Relaxed structures from a DFT study of these cases:
- bis(tert-butylimido)bis(dimethylamido)molybdenum adsorbed on Cu2O(100) with 5.6 bridging OH per nm² (a model of copper's native oxide)
- the reaction O-H* + Mo(NtBu)2(NMe2)2 → O-Mo(NtBu)2(NMe2)* + HNMe2 (Mo(NtBu)2(NMe2)2 = bis(tert-butylimido)bis(dimethylamido)molybdenum) on Cu2O(100) with 5.6 bridging OH per nm² (a model of copper's native oxide)
- the reaction O-H* + Mo(NtBu)2(NMe2)2 → O-Mo(NtBu)(NHtBu)(NMe2)2* (Mo(NtBu)2(NMe2)2 = bis(tert-butylimido)bis(dimethylamido)molybdenum) on Cu2O(100) with 5.6 bridging OH per nm² (a model of copper's native oxide)
- the reaction Mo(NtBu)2(NMe2)2 → Mo(NtBu)2(NMe2)* + NMe2* (with further changes of bonds; Mo(NtBu)2(NMe2)2 = bis(tert-butylimido)bis(dimethylamido)molybdenum) on Cu2O(100) with 5.6 bridging OH per nm² (a model of copper's native oxide)

They can include metastable forms and reference structures, such as a clean host or a free molecule. Learned potentials proposed many of the starting structures, and made any amorphous part.

A slab (C12Cu64H46MoN4O40), relaxed in r2SCAN+rVV10 with the first 56 atoms held:
167
Lattice="11.9648 0 0 0 11.9648 0 0 0 32.5" pbc="T T F"
H 2.984 0.804 6.008
H 8.967 0.816 6.012
H 5.975 3.802 6.002
H 11.955 3.81 6.005
H 2.991 6.791 6.003
H 8.97 6.787 6
H -0.001 9.783 6.015
H 5.982 9.79 6.003
O 5.976 2.989 6.521
O 11.957 2.994 6.521
O 2.989 5.976 6.522
O 8.971 5.975 6.521
O 5.98 8.975 6.521
O 11.962 8.967 6.53
O 2.984 11.954 6.526
O 8.966 11.963 6.525
Cu 1.565 0.014 7.71
Cu 4.402 0.014 7.711
Cu 7.549 0.019 7.712
Cu 10.384 0.017 7.71
Cu 1.411 3.013 7.706
Cu 4.558 3.011 7.706
Cu 7.394 3.013 7.707
Cu 10.54 3.014 7.707
Cu 1.57 6.001 7.706
Cu 4.406 5.999 7.708
Cu 7.552 5.999 7.706
Cu 10.388 6.001 7.708
Cu 1.416 8.988 7.714
Cu 4.563 8.997 7.706
Cu 7.397 8.995 7.708
Cu 10.542 8.988 7.713
O 5.975 0.001 8.656
O 2.984 2.988 8.651
O 8.967 2.99 8.653
O 5.98 5.982 8.652
O 11.962 5.983 8.652
O 2.992 8.972 8.655
O 8.968 8.971 8.656
O 11.957 11.963 8.655
Cu 2.983 1.487 9.714
Cu 5.978 1.505 9.71
Cu 8.969 1.488 9.714
Cu 11.958 1.503 9.708
Cu 2.985 4.491 9.708
Cu 5.98 4.481 9.716
Cu 8.97 4.493 9.71
Cu 11.96 4.482 9.714
Cu 2.989 7.469 9.715
Cu 5.978 7.486 9.708
Cu 8.969 7.469 9.718
Cu 11.961 7.485 9.71
Cu 2.986 10.476 9.71
Cu 5.977 10.464 9.718
Cu 8.969 10.476 9.71
Cu 11.958 10.46 9.715
O 0.005 2.99 10.791
O 5.96 2.991 10.789
O 3 5.976 10.787
O 8.955 5.978 10.795
O 5.966 8.97 10.789
O 11.956 8.971 10.795
O 2.975 11.961 10.789
O 9.005 11.962 10.788
Cu 10.465 2.998 11.85
Cu 1.499 5.989 11.839
Cu 10.465 5.992 11.846
Cu 4.477 11.949 11.844
Cu 7.505 11.953 11.844
Cu 10.49 -0.001 11.873
Cu 1.486 2.954 11.884
Cu 4.482 2.962 11.884
Cu 7.461 2.999 11.85
Cu 4.477 5.977 11.876
Cu 7.467 5.981 11.88
Cu 1.478 8.988 11.879
Cu 4.483 8.972 11.876
Cu 7.458 8.96 11.864
Cu 10.46 8.972 11.866
Cu 1.51 11.961 11.893
O 8.961 3.003 12.911
O 0.008 6.015 12.902
O 5.966 5.987 12.944
O 2.982 8.998 12.938
O 8.957 8.969 12.929
O 5.992 11.939 12.882
O 0.016 0.007 12.956
O 2.987 2.9 12.951
Cu 6.04 1.531 13.846
Cu 6.018 4.377 13.833
Cu 11.893 4.434 13.838
Cu 5.986 7.592 13.845
Cu 3.084 1.348 13.923
Cu 8.969 1.423 13.853
Cu 11.858 1.589 13.876
Cu 2.912 4.46 13.903
Cu 9.038 4.577 13.861
Cu 2.9 7.424 13.874
Cu 9.041 7.399 13.88
Cu 11.915 7.586 13.861
Cu 6.01 10.393 13.866
Cu 11.89 10.405 13.9
Cu 3.069 10.542 13.923
Cu 8.967 10.547 13.869
O 2.681 5.946 14.935
O 8.929 0.008 15.048
O 6.06 2.95 15.02
O 11.71 3.027 15.024
O 9.114 5.983 15.072
O 5.986 8.994 15.065
O 11.764 8.986 15.072
O 3.128 11.924 15.149
H 6.9 2.961 15.497
H 9.985 5.977 15.491
H 9.739 0.01 15.573
H 0.488 3.024 15.641
H 6.816 8.977 15.559
H 3.996 11.919 15.575
H 0.555 8.987 15.673
H 2.966 5.987 15.862
H 7.05 5.835 16.169
H 5.437 6.584 16.151
H 2.373 8.338 16.244
H 2.327 3.146 16.438
H 0.623 6.595 16.359
H 5.611 4.89 16.635
C 6.082 5.874 16.677
H 2.003 1.486 16.972
H 4.71 2.828 17.15
C 2.006 2.532 17.288
C 2.492 8.22 17.338
C 0.822 6.487 17.438
H 0.995 2.821 17.588
H 3.523 8.478 17.575
H 0.64 5.448 17.713
N 2.194 6.858 17.739
H 7.857 7.698 17.687
H 6.237 8.432 17.704
H 4.388 1.232 17.847
H 1.828 8.946 17.832
H 0.104 7.122 17.978
C 4.38 2.307 18.051
C 6.254 6.31 18.134
C 6.887 7.706 18.194
H 8.12 5.258 18.437
C 2.974 2.754 18.457
N 4.945 6.376 18.732
N 2.954 4.153 18.784
H 6.675 4.309 18.838
H 5.086 2.509 18.859
C 7.125 5.301 18.886
Mo 3.302 5.854 19.053
H 7.037 8.018 19.229
H 2.478 0.893 19.456
C 2.501 1.962 19.682
H 7.225 5.587 19.935
H 1.499 2.278 19.976
H 3.178 2.129 20.521
N 2.878 6.288 20.918
H 1.375 4.833 21.08
H 4.344 7.772 21.117
C 1.891 5.566 21.697
C 3.599 7.257 21.72
H 1.144 6.254 22.116
H 2.912 8.005 22.138
H 2.364 5.039 22.539
H 4.107 6.768 22.563

A slab (Cu64H16O40), relaxed in r2SCAN+rVV10 with the first 56 atoms held:
120
Lattice="11.9648 0 0 0 11.9648 0 0 0 32.5" pbc="T T F"
H 2.984 0.804 6.008
H 8.967 0.816 6.012
H 5.975 3.802 6.002
H 11.955 3.81 6.005
H 2.991 6.791 6.003
H 8.97 6.787 6
H -0.001 9.783 6.015
H 5.982 9.79 6.003
O 5.976 2.989 6.521
O 11.957 2.994 6.521
O 2.989 5.976 6.522
O 8.971 5.975 6.521
O 5.98 8.975 6.521
O 11.962 8.967 6.53
O 2.984 11.954 6.526
O 8.966 11.963 6.525
Cu 1.565 0.014 7.71
Cu 4.402 0.014 7.711
Cu 7.549 0.019 7.712
Cu 10.384 0.017 7.71
Cu 1.411 3.013 7.706
Cu 4.558 3.011 7.706
Cu 7.394 3.013 7.707
Cu 10.54 3.014 7.707
Cu 1.57 6.001 7.706
Cu 4.406 5.999 7.708
Cu 7.552 5.999 7.706
Cu 10.388 6.001 7.708
Cu 1.416 8.988 7.714
Cu 4.563 8.997 7.706
Cu 7.397 8.995 7.708
Cu 10.542 8.988 7.713
O 5.975 0.001 8.656
O 2.984 2.988 8.651
O 8.967 2.99 8.653
O 5.98 5.982 8.652
O 11.962 5.983 8.652
O 2.992 8.972 8.655
O 8.968 8.971 8.656
O 11.957 11.963 8.655
Cu 2.983 1.487 9.714
Cu 5.978 1.505 9.71
Cu 8.969 1.488 9.714
Cu 11.958 1.503 9.708
Cu 2.985 4.491 9.708
Cu 5.98 4.481 9.716
Cu 8.97 4.493 9.71
Cu 11.96 4.482 9.714
Cu 2.989 7.469 9.715
Cu 5.978 7.486 9.708
Cu 8.969 7.469 9.718
Cu 11.961 7.485 9.71
Cu 2.986 10.476 9.71
Cu 5.977 10.464 9.718
Cu 8.969 10.476 9.71
Cu 11.958 10.46 9.715
O 0.003 2.99 10.788
O 5.978 2.991 10.791
O 2.99 5.977 10.79
O 8.96 5.978 10.794
O 5.985 8.971 10.79
O 11.958 8.97 10.793
O 2.989 11.962 10.791
O 8.98 11.962 10.788
Cu 1.498 2.984 11.858
Cu 4.491 2.981 11.872
Cu 7.472 2.993 11.864
Cu 10.479 2.983 11.864
Cu 1.494 5.97 11.858
Cu 4.477 5.979 11.87
Cu 7.469 5.974 11.871
Cu 10.456 5.976 11.864
Cu 1.494 8.977 11.854
Cu 4.496 8.97 11.868
Cu 7.475 8.966 11.867
Cu 10.471 8.968 11.873
Cu 1.502 11.963 11.868
Cu 4.486 11.96 11.86
Cu 7.493 11.959 11.865
Cu 10.471 11.963 11.863
O 0.002 0.002 12.93
O 2.991 2.973 12.932
O 8.978 2.981 12.923
O 5.972 5.981 12.938
O 11.958 5.974 12.925
O 2.991 8.978 12.921
O 8.973 8.97 12.936
O 5.991 11.959 12.92
Cu 3.028 1.403 13.881
Cu 8.999 1.412 13.875
Cu 0.031 1.574 13.876
Cu 6.015 1.562 13.874
Cu 0.028 4.404 13.88
Cu 5.99 4.406 13.88
Cu 3.004 4.55 13.871
Cu 8.997 4.552 13.873
Cu 2.993 7.406 13.869
Cu 8.984 7.394 13.876
Cu 0.036 7.545 13.876
Cu 5.995 7.554 13.883
Cu 0.013 10.386 13.865
Cu 6.004 10.394 13.875
Cu 3.035 10.543 13.878
Cu 9.007 10.542 13.882
O 3.046 5.979 15.041
O 0.027 2.987 15.069
O 5.968 2.979 15.052
O 8.967 5.972 15.055
O 0.017 8.97 15.057
O 5.961 8.979 15.057
O 3.021 11.954 15.071
O 8.992 11.962 15.064
H 9.809 0.003 15.578
H 0.855 2.969 15.565
H 6.761 2.993 15.601
H 2.249 5.976 15.585
H 9.775 5.98 15.584
H 0.842 9.001 15.558
H 6.756 8.974 15.605
H 3.838 11.956 15.584

A slab (C10Cu64H39MoN3O40), relaxed in r2SCAN+rVV10 with the first 56 atoms held:
157
Lattice="11.9648 0 0 0 11.9648 0 0 0 32.5" pbc="T T F"
H 2.984 0.804 6.008
H 8.967 0.816 6.012
H 5.975 3.802 6.002
H 11.955 3.81 6.005
H 2.991 6.791 6.003
H 8.97 6.787 6
H -0.001 9.783 6.015
H 5.982 9.79 6.003
O 5.976 2.989 6.521
O 11.957 2.994 6.521
O 2.989 5.976 6.522
O 8.971 5.975 6.521
O 5.98 8.975 6.521
O 11.962 8.967 6.53
O 2.984 11.954 6.526
O 8.966 11.963 6.525
Cu 1.565 0.014 7.71
Cu 4.402 0.014 7.711
Cu 7.549 0.019 7.712
Cu 10.384 0.017 7.71
Cu 1.411 3.013 7.706
Cu 4.558 3.011 7.706
Cu 7.394 3.013 7.707
Cu 10.54 3.014 7.707
Cu 1.57 6.001 7.706
Cu 4.406 5.999 7.708
Cu 7.552 5.999 7.706
Cu 10.388 6.001 7.708
Cu 1.416 8.988 7.714
Cu 4.563 8.997 7.706
Cu 7.397 8.995 7.708
Cu 10.542 8.988 7.713
O 5.975 0.001 8.656
O 2.984 2.988 8.651
O 8.967 2.99 8.653
O 5.98 5.982 8.652
O 11.962 5.983 8.652
O 2.992 8.972 8.655
O 8.968 8.971 8.656
O 11.957 11.963 8.655
Cu 2.983 1.487 9.714
Cu 5.978 1.505 9.71
Cu 8.969 1.488 9.714
Cu 11.958 1.503 9.708
Cu 2.985 4.491 9.708
Cu 5.98 4.481 9.716
Cu 8.97 4.493 9.71
Cu 11.96 4.482 9.714
Cu 2.989 7.469 9.715
Cu 5.978 7.486 9.708
Cu 8.969 7.469 9.718
Cu 11.961 7.485 9.71
Cu 2.986 10.476 9.71
Cu 5.977 10.464 9.718
Cu 8.969 10.476 9.71
Cu 11.958 10.46 9.715
O 0.006 2.991 10.784
O 6 2.991 10.788
O 3.014 5.975 10.784
O 8.91 5.976 10.789
O 0 8.972 10.796
O 5.981 8.97 10.794
O 2.966 11.961 10.794
O 8.997 11.962 10.793
Cu 1.509 2.951 11.836
Cu 1.496 6.031 11.815
Cu 10.421 6.028 11.828
Cu 4.513 2.947 11.86
Cu 7.492 2.969 11.861
Cu 10.487 2.981 11.861
Cu 4.485 5.966 11.884
Cu 7.437 5.975 11.891
Cu 1.496 8.986 11.869
Cu 4.498 8.968 11.883
Cu 7.472 8.966 11.875
Cu 10.477 8.981 11.878
Cu 1.493 11.933 11.898
Cu 4.473 11.948 11.851
Cu 10.479 11.938 11.885
Cu 7.498 11.95 11.857
O 3.004 2.886 12.899
O 8.993 2.951 12.922
O 11.942 6.102 12.85
O 2.994 8.984 12.941
O 8.976 8.977 12.939
O 5.985 11.946 12.899
O 5.956 5.973 12.981
O 11.963 11.926 12.976
Cu 0.07 4.502 13.739
Cu 0.069 1.577 13.846
Cu 2.979 4.483 13.796
Cu 8.966 4.55 13.825
Cu 3.032 1.356 13.909
Cu 9.009 1.392 13.889
Cu 6.039 1.539 13.868
Cu 6.025 4.384 13.899
Cu 2.909 7.406 13.873
Cu 9.027 7.409 13.892
Cu 0.027 7.606 13.907
Cu 5.995 7.556 13.907
Cu 0.033 10.366 13.941
Cu 6.013 10.389 13.871
Cu 3.036 10.537 13.916
Cu 8.99 10.543 13.895
O 0.161 3.079 14.878
O 2.978 5.92 14.939
O 8.972 5.959 15.02
O 6.055 2.945 15.063
O 5.995 8.989 15.075
O 3.055 11.932 15.131
O 8.979 11.954 15.091
O 0.031 8.971 15.16
H 6.891 2.944 15.547
H 2.264 5.762 15.585
H 9.762 5.827 15.571
H 0.874 8.968 15.631
H 6.816 8.988 15.582
H 3.904 11.934 15.591
H 9.802 11.937 15.597
H 9.321 2.94 16.632
H 4.13 4.348 16.587
H 11.729 11.718 16.57
Mo 0.164 3.581 16.722
H 8.409 4.401 17.05
N 1.516 4.644 17.168
N 10.498 4.594 17.202
H 3.355 6.666 17.207
C 9.284 3.795 17.317
H 2.085 0.28 17.373
H 3.565 2.944 17.506
H 10.316 0.175 17.586
C 3.826 4.003 17.576
C 11.36 11.815 17.597
N 0.179 2.122 17.667
H 9.571 6.385 17.799
H 11.346 6.374 17.909
C 2.63 4.81 18.093
C 10.448 5.775 18.051
H 11.409 10.83 18.066
C 2.986 6.301 18.166
H 9.15 3.411 18.338
H 4.674 4.11 18.257
C 1.708 0.387 18.391
C 0.253 0.866 18.363
H 2.111 6.886 18.459
H 2.337 1.1 18.927
H 3.767 6.457 18.914
H 1.774 11.386 18.897
H 10.368 5.501 19.113
H 1.946 3.266 19.446
C 2.222 4.319 19.485
C 11.677 1.048 19.785
H 10.644 1.399 19.757
H 1.363 4.885 19.852
H 3.048 4.443 20.189
H 11.709 0.099 20.324
H 0.311 1.778 20.33

A slab (C10Cu64H39MoN3O40), relaxed in r2SCAN+rVV10 with the first 56 atoms held:
157
Lattice="11.9648 0 0 0 11.9648 0 0 0 32.5" pbc="T T F"
H 2.984 0.804 6.008
H 8.967 0.816 6.012
H 5.975 3.802 6.002
H 11.955 3.81 6.005
H 2.991 6.791 6.003
H 8.97 6.787 6
H -0.001 9.783 6.015
H 5.982 9.79 6.003
O 5.976 2.989 6.521
O 11.957 2.994 6.521
O 2.989 5.976 6.522
O 8.971 5.975 6.521
O 5.98 8.975 6.521
O 11.962 8.967 6.53
O 2.984 11.954 6.526
O 8.966 11.963 6.525
Cu 1.565 0.014 7.71
Cu 4.402 0.014 7.711
Cu 7.549 0.019 7.712
Cu 10.384 0.017 7.71
Cu 1.411 3.013 7.706
Cu 4.558 3.011 7.706
Cu 7.394 3.013 7.707
Cu 10.54 3.014 7.707
Cu 1.57 6.001 7.706
Cu 4.406 5.999 7.708
Cu 7.552 5.999 7.706
Cu 10.388 6.001 7.708
Cu 1.416 8.988 7.714
Cu 4.563 8.997 7.706
Cu 7.397 8.995 7.708
Cu 10.542 8.988 7.713
O 5.975 0.001 8.656
O 2.984 2.988 8.651
O 8.967 2.99 8.653
O 5.98 5.982 8.652
O 11.962 5.983 8.652
O 2.992 8.972 8.655
O 8.968 8.971 8.656
O 11.957 11.963 8.655
Cu 2.983 1.487 9.714
Cu 5.978 1.505 9.71
Cu 8.969 1.488 9.714
Cu 11.958 1.503 9.708
Cu 2.985 4.491 9.708
Cu 5.98 4.481 9.716
Cu 8.97 4.493 9.71
Cu 11.96 4.482 9.714
Cu 2.989 7.469 9.715
Cu 5.978 7.486 9.708
Cu 8.969 7.469 9.718
Cu 11.961 7.485 9.71
Cu 2.986 10.476 9.71
Cu 5.977 10.464 9.718
Cu 8.969 10.476 9.71
Cu 11.958 10.46 9.715
O 5.997 2.991 10.79
O 11.954 2.991 10.785
O 3.011 5.975 10.786
O 8.913 5.976 10.788
O 0.008 8.972 10.794
O 5.978 8.971 10.793
O 2.981 11.96 10.795
O 8.991 11.962 10.793
Cu 1.495 2.951 11.833
Cu 1.492 6.027 11.818
Cu 10.42 6.024 11.832
Cu 4.502 2.955 11.854
Cu 7.48 2.969 11.874
Cu 10.469 2.98 11.863
Cu 4.483 5.969 11.885
Cu 7.439 5.974 11.887
Cu 1.502 8.98 11.87
Cu 4.499 8.964 11.887
Cu 7.471 8.97 11.868
Cu 10.482 8.98 11.87
Cu 1.503 11.931 11.891
Cu 10.477 11.937 11.88
Cu 4.486 11.953 11.855
Cu 7.5 11.962 11.867
O 5.991 0.002 12.916
O 2.992 2.896 12.895
O 8.979 2.949 12.933
O 11.94 6.096 12.856
O 2.996 8.969 12.946
O 8.978 8.978 12.926
O 5.958 5.979 12.976
O 0.005 11.918 12.961
Cu 0.057 4.492 13.74
Cu 0.057 1.565 13.837
Cu 2.957 4.49 13.799
Cu 8.95 4.551 13.829
Cu 3.056 1.362 13.901
Cu 9.007 1.387 13.894
Cu 5.999 1.558 13.892
Cu 6.007 4.396 13.904
Cu 2.895 7.393 13.882
Cu 9.019 7.415 13.885
Cu 0.027 7.603 13.907
Cu 6.005 7.562 13.902
Cu 0.041 10.362 13.934
Cu 6.023 10.4 13.873
Cu 3.041 10.532 13.904
Cu 8.994 10.538 13.889
O 0.15 3.063 14.872
O 2.942 5.914 14.962
O 8.954 5.968 15.014
O 6.079 2.969 15.079
O 6.002 8.994 15.071
O 3.091 11.93 15.117
O 8.979 11.943 15.087
O 0.038 8.971 15.156
H 5.298 2.988 15.646
H 2.206 5.761 15.585
H 9.742 5.836 15.568
H 0.883 8.966 15.625
H 6.824 8.992 15.579
H 3.952 11.905 15.555
H 9.797 11.927 15.599
H 9.324 2.831 16.526
H 4.076 4.5 16.595
H 11.713 11.668 16.55
Mo 0.129 3.541 16.721
H 8.362 4.255 16.902
C 9.235 3.673 17.219
N 10.436 4.502 17.188
N 1.455 4.633 17.185
H 2.082 0.224 17.33
H 3.189 6.724 17.269
H 3.56 3.011 17.436
H 10.312 0.126 17.584
N 0.183 2.069 17.645
C 3.794 4.073 17.56
C 11.356 11.764 17.582
H 9.441 6.25 17.799
H 11.212 6.283 17.972
H 11.408 10.777 18.047
C 2.566 4.812 18.109
C 10.326 5.657 18.065
H 9.051 3.274 18.227
H 4.637 4.171 18.248
C 2.864 6.313 18.226
C 0.259 0.811 18.34
C 1.714 0.329 18.353
H 1.973 6.849 18.56
H 2.349 1.037 18.886
H 1.782 11.325 18.854
H 3.659 6.479 18.956
H 10.215 5.353 19.116
H 1.967 3.196 19.416
C 2.194 4.26 19.487
H 10.666 1.349 19.747
C 11.698 0.993 19.767
H 1.312 4.773 19.876
H 3.018 4.399 20.191
H 11.73 0.043 20.304
H 0.339 1.72 20.308

A slab (Cu64H16O40), relaxed in r2SCAN+rVV10 with the first 56 atoms held:
120
Lattice="11.9648 0 0 0 11.9648 0 0 0 32.5" pbc="T T F"
H 2.984 0.804 6.008
H 8.967 0.816 6.012
H 5.975 3.802 6.002
H 11.955 3.81 6.005
H 2.991 6.791 6.003
H 8.97 6.787 6
H -0.001 9.783 6.015
H 5.982 9.79 6.003
O 5.976 2.989 6.521
O 11.957 2.994 6.521
O 2.989 5.976 6.522
O 8.971 5.975 6.521
O 5.98 8.975 6.521
O 11.962 8.967 6.53
O 2.984 11.954 6.526
O 8.966 11.963 6.525
Cu 1.565 0.014 7.71
Cu 4.402 0.014 7.711
Cu 7.549 0.019 7.712
Cu 10.384 0.017 7.71
Cu 1.411 3.013 7.706
Cu 4.558 3.011 7.706
Cu 7.394 3.013 7.707
Cu 10.54 3.014 7.707
Cu 1.57 6.001 7.706
Cu 4.406 5.999 7.708
Cu 7.552 5.999 7.706
Cu 10.388 6.001 7.708
Cu 1.416 8.988 7.714
Cu 4.563 8.997 7.706
Cu 7.397 8.995 7.708
Cu 10.542 8.988 7.713
O 5.975 0.001 8.656
O 2.984 2.988 8.651
O 8.967 2.99 8.653
O 5.98 5.982 8.652
O 11.962 5.983 8.652
O 2.992 8.972 8.655
O 8.968 8.971 8.656
O 11.957 11.963 8.655
Cu 2.983 1.487 9.714
Cu 5.978 1.505 9.71
Cu 8.969 1.488 9.714
Cu 11.958 1.503 9.708
Cu 2.985 4.491 9.708
Cu 5.98 4.481 9.716
Cu 8.97 4.493 9.71
Cu 11.96 4.482 9.714
Cu 2.989 7.469 9.715
Cu 5.978 7.486 9.708
Cu 8.969 7.469 9.718
Cu 11.961 7.485 9.71
Cu 2.986 10.476 9.71
Cu 5.977 10.464 9.718
Cu 8.969 10.476 9.71
Cu 11.958 10.46 9.715
O 0.001 2.99 10.787
O 5.984 2.99 10.792
O 2.977 5.977 10.79
O 8.966 5.978 10.793
O 0 8.97 10.791
O 5.982 8.97 10.791
O 2.986 11.962 10.789
O 8.969 11.962 10.79
Cu 1.493 2.986 11.863
Cu 4.495 2.986 11.868
Cu 7.481 2.983 11.861
Cu 10.479 2.986 11.867
Cu 1.486 5.976 11.868
Cu 4.467 5.976 11.868
Cu 7.47 5.977 11.864
Cu 10.455 5.976 11.87
Cu 1.492 8.967 11.867
Cu 4.495 8.967 11.87
Cu 7.478 8.97 11.859
Cu 10.477 8.967 11.869
Cu 1.499 11.958 11.867
Cu 4.479 11.959 11.86
Cu 7.48 11.96 11.867
Cu 10.463 11.959 11.863
O 2.994 2.984 12.926
O 8.979 2.98 12.927
O 5.969 5.977 12.931
O 11.953 5.977 12.933
O 2.994 8.967 12.929
O 8.976 8.971 12.927
O -0.001 11.957 12.925
O 5.977 11.959 12.924
Cu 3.007 1.412 13.875
Cu 8.986 1.408 13.875
Cu 0.017 1.562 13.875
Cu 5.991 1.571 13.865
Cu 0.007 4.405 13.878
Cu 6.014 4.405 13.88
Cu 2.983 4.556 13.872
Cu 8.966 4.553 13.874
Cu 2.984 7.394 13.874
Cu 8.967 7.399 13.874
Cu 6.008 7.549 13.88
Cu 11.962 7.549 13.88
Cu 0.011 10.389 13.878
Cu 5.987 10.383 13.865
Cu 3.007 10.539 13.876
Cu 8.984 10.543 13.874
O 5.994 2.982 15.063
O 11.935 2.98 15.053
O 2.942 5.974 15.056
O 9.011 5.976 15.05
O 5.987 8.971 15.063
O 11.917 8.972 15.056
O 2.98 11.959 15.06
O 8.943 11.958 15.064
H 6.82 2.949 15.562
H 0.764 2.988 15.603
H 3.742 5.973 15.597
H 8.217 5.978 15.599
H 0.739 8.961 15.614
H 6.813 9.004 15.563
H 3.788 11.959 15.587
H 9.749 11.957 15.596

A slab (C12Cu64H46MoN4O40), relaxed in r2SCAN+rVV10 with the first 56 atoms held:
167
Lattice="11.9648 0 0 0 11.9648 0 0 0 32.5" pbc="T T F"
H 2.984 0.804 6.008
H 8.967 0.816 6.012
H 5.975 3.802 6.002
H 11.955 3.81 6.005
H 2.991 6.791 6.003
H 8.97 6.787 6
H -0.001 9.783 6.015
H 5.982 9.79 6.003
O 5.976 2.989 6.521
O 11.957 2.994 6.521
O 2.989 5.976 6.522
O 8.971 5.975 6.521
O 5.98 8.975 6.521
O 11.962 8.967 6.53
O 2.984 11.954 6.526
O 8.966 11.963 6.525
Cu 1.565 0.014 7.71
Cu 4.402 0.014 7.711
Cu 7.549 0.019 7.712
Cu 10.384 0.017 7.71
Cu 1.411 3.013 7.706
Cu 4.558 3.011 7.706
Cu 7.394 3.013 7.707
Cu 10.54 3.014 7.707
Cu 1.57 6.001 7.706
Cu 4.406 5.999 7.708
Cu 7.552 5.999 7.706
Cu 10.388 6.001 7.708
Cu 1.416 8.988 7.714
Cu 4.563 8.997 7.706
Cu 7.397 8.995 7.708
Cu 10.542 8.988 7.713
O 5.975 0.001 8.656
O 2.984 2.988 8.651
O 8.967 2.99 8.653
O 5.98 5.982 8.652
O 11.962 5.983 8.652
O 2.992 8.972 8.655
O 8.968 8.971 8.656
O 11.957 11.963 8.655
Cu 2.983 1.487 9.714
Cu 5.978 1.505 9.71
Cu 8.969 1.488 9.714
Cu 11.958 1.503 9.708
Cu 2.985 4.491 9.708
Cu 5.98 4.481 9.716
Cu 8.97 4.493 9.71
Cu 11.96 4.482 9.714
Cu 2.989 7.469 9.715
Cu 5.978 7.486 9.708
Cu 8.969 7.469 9.718
Cu 11.961 7.485 9.71
Cu 2.986 10.476 9.71
Cu 5.977 10.464 9.718
Cu 8.969 10.476 9.71
Cu 11.958 10.46 9.715
O 0.027 2.989 10.788
O 6.035 2.988 10.789
O 2.829 5.978 10.776
O 8.963 5.98 10.791
O 0.012 8.969 10.79
O 5.975 8.972 10.788
O 3.073 11.962 10.8
O 8.938 11.962 10.789
Cu 10.463 0 11.819
Cu 1.536 2.955 11.843
Cu 4.343 5.957 11.799
Cu 7.424 5.964 11.805
Cu 7.478 8.961 11.847
Cu 1.558 11.947 11.845
Cu 4.551 0.008 11.916
Cu 7.487 0.005 11.924
Cu 4.543 2.969 11.857
Cu 7.542 3.01 11.853
Cu 10.517 3.029 11.883
Cu 1.366 5.966 11.896
Cu 10.486 8.937 11.857
Cu 1.499 8.991 11.869
Cu 4.484 8.979 11.862
Cu 10.387 5.958 11.954
O 5.87 5.93 12.796
O 3.042 2.946 12.909
O 9.026 3.104 12.942
O 8.983 8.904 12.906
O 2.994 9.007 12.937
O 0.019 11.933 12.854
O 6.024 0.011 13.041
O 11.874 5.934 13.031
Cu 0.169 1.51 13.838
Cu 9.047 1.458 13.778
Cu 5.998 4.407 13.818
Cu 2.945 4.537 13.828
Cu 8.693 4.716 13.821
Cu 8.749 7.316 13.817
Cu 2.907 7.414 13.845
Cu 5.906 7.476 13.779
Cu 0.016 10.381 13.839
Cu 9.065 10.499 13.809
Cu 3.102 1.39 13.882
Cu 0.186 4.338 13.901
Cu 0.009 7.538 13.916
Cu 6.053 10.355 13.914
Cu 3.085 10.564 13.904
Cu 6.194 1.597 13.968
O 9.142 0.001 14.93
O 2.776 5.97 14.99
O 5.941 8.859 14.982
O 3.135 0.003 15.107
O 0.332 2.893 15.055
O 6.183 3.069 15.061
O 8.498 6.039 15.122
O 0.002 8.99 15.063
H 9.994 0.013 15.387
H 1.225 2.864 15.423
H 3.993 0 15.553
H 6.999 3.305 15.596
H 10.024 4.061 15.603
H 3.515 5.978 15.61
H 6.69 8.692 15.597
H 0.828 9.006 15.563
H 9.54 2.404 15.977
H 8.795 8.338 15.992
C 9.565 3.431 16.372
H 7.616 10.724 16.364
H 4.83 4.628 16.479
H 4.831 7.328 16.558
N 8.245 3.897 16.749
H 10.862 6.549 16.788
N 8.226 8.077 16.8
H 10.058 10.009 16.783
Mo 8.133 6.003 17.002
H 10.252 3.426 17.234
H 6.319 10.006 17.342
C 7.359 10.341 17.355
H 7.766 1.985 17.502
C 4.544 4.727 17.53
H 3.46 4.842 17.605
C 4.641 7.23 17.63
C 7.777 3.036 17.829
C 10.891 6.214 17.829
H 3.563 7.248 17.808
C 8.298 9.197 17.768
C 9.734 9.737 17.791
H 11.553 5.342 17.887
N 6.651 5.908 17.898
H 4.816 3.792 18.019
H 6.772 3.313 18.134
H 5.085 8.102 18.11
H 7.444 11.174 18.06
C 5.236 5.93 18.186
H 10.425 8.982 18.167
N 9.559 5.904 18.317
H 11.337 7.022 18.426
H 9.805 10.623 18.429
H 8.432 3.091 18.713
H 6.898 8.342 19.188
C 7.911 8.743 19.172
H 8.586 7.972 19.539
C 9.527 5.531 19.711
C 5.056 5.868 19.706
H 10.143 4.642 19.895
H 7.952 9.594 19.856
H 8.506 5.325 20.024
H 3.993 5.874 19.956
H 5.5 4.953 20.103
H 5.532 6.723 20.188
H 9.933 6.342 20.334
